Relaxed structures from a DFT study of perovskite LaScO3; (001) film at -1% biaxial strain

They can include metastable forms, forms that only their symmetry keeps from distorting, and reference structures, such as a clean host or a free molecule. Many lattices were held, and may come from another functional. Learned potentials proposed many of the starting structures, and made any amorphous part.

A crystal, started in the perovskite structure (LaScO3), loosely relaxed in PBEsol while clamped as a (001) film:
{"group": "Pnma", "cell": {"a": 5.638, "b": 8.111, "c": 5.638}, "sites": [["La", "4c", 0.0406, 0.75, 0.511], ["O", "4c", 0.0295, 0.25, 0.9016], ["O", "8d", 0.2044, 0.0536, 0.2945], ["Sc", "4a", 0, 0, 0]]}

A crystal, started in the perovskite structure (LaScO3), relaxed in PBEsol while clamped as a (001) film:
{"group": "P2_1/m", "cell": {"a": 5.634, "b": 7.974, "c": 5.751, "beta": 91.09}, "sites": [["La", "2e", 0.0124, 0.25, 0.545], ["La", "2e", 0.4903, 0.25, 0.0464], ["O", "2e", 0.1005, 0.75, 0.0348], ["O", "2e", 0.3997, 0.75, 0.5319], ["O", "4f", 0.2038, 0.0543, 0.2963], ["O", "4f", 0.2956, 0.0518, 0.796], ["Sc", "2a", 0, 0, 0], ["Sc", "2d", 0.5, 0, 0.5]]}

A crystal, started in the perovskite structure (LaScO3), relaxed in r2SCAN+rVV10 while clamped as a (001) film:
{"group": "P2_1/m", "cell": {"a": 5.662, "b": 8.002, "c": 5.762, "beta": 91.07}, "sites": [["La", "2e", 0.011, 0.25, 0.5423], ["La", "2e", 0.4913, 0.25, 0.0438], ["O", "2e", 0.0977, 0.75, 0.0323], ["O", "2e", 0.4025, 0.75, 0.5293], ["O", "4f", 0.2042, 0.0526, 0.2958], ["O", "4f", 0.2952, 0.0501, 0.7955], ["Sc", "2a", 0, 0, 0], ["Sc", "2d", 0.5, 0, 0.5]]}

A crystal, started in the perovskite structure (LaScO3), relaxed in LDA while clamped as a (001) film:
{"group": "P2_1/m", "cell": {"a": 5.592, "b": 7.906, "c": 5.697, "beta": 91.1}, "sites": [["La", "2e", 0.0119, 0.25, 0.5446], ["La", "2e", 0.4906, 0.25, 0.0461], ["O", "2e", 0.099, 0.75, 0.0336], ["O", "2e", 0.4013, 0.75, 0.5301], ["O", "4f", 0.2045, 0.0538, 0.2957], ["O", "4f", 0.295, 0.0508, 0.7954], ["Sc", "2a", 0, 0, 0], ["Sc", "2d", 0.5, 0, 0.5]]}
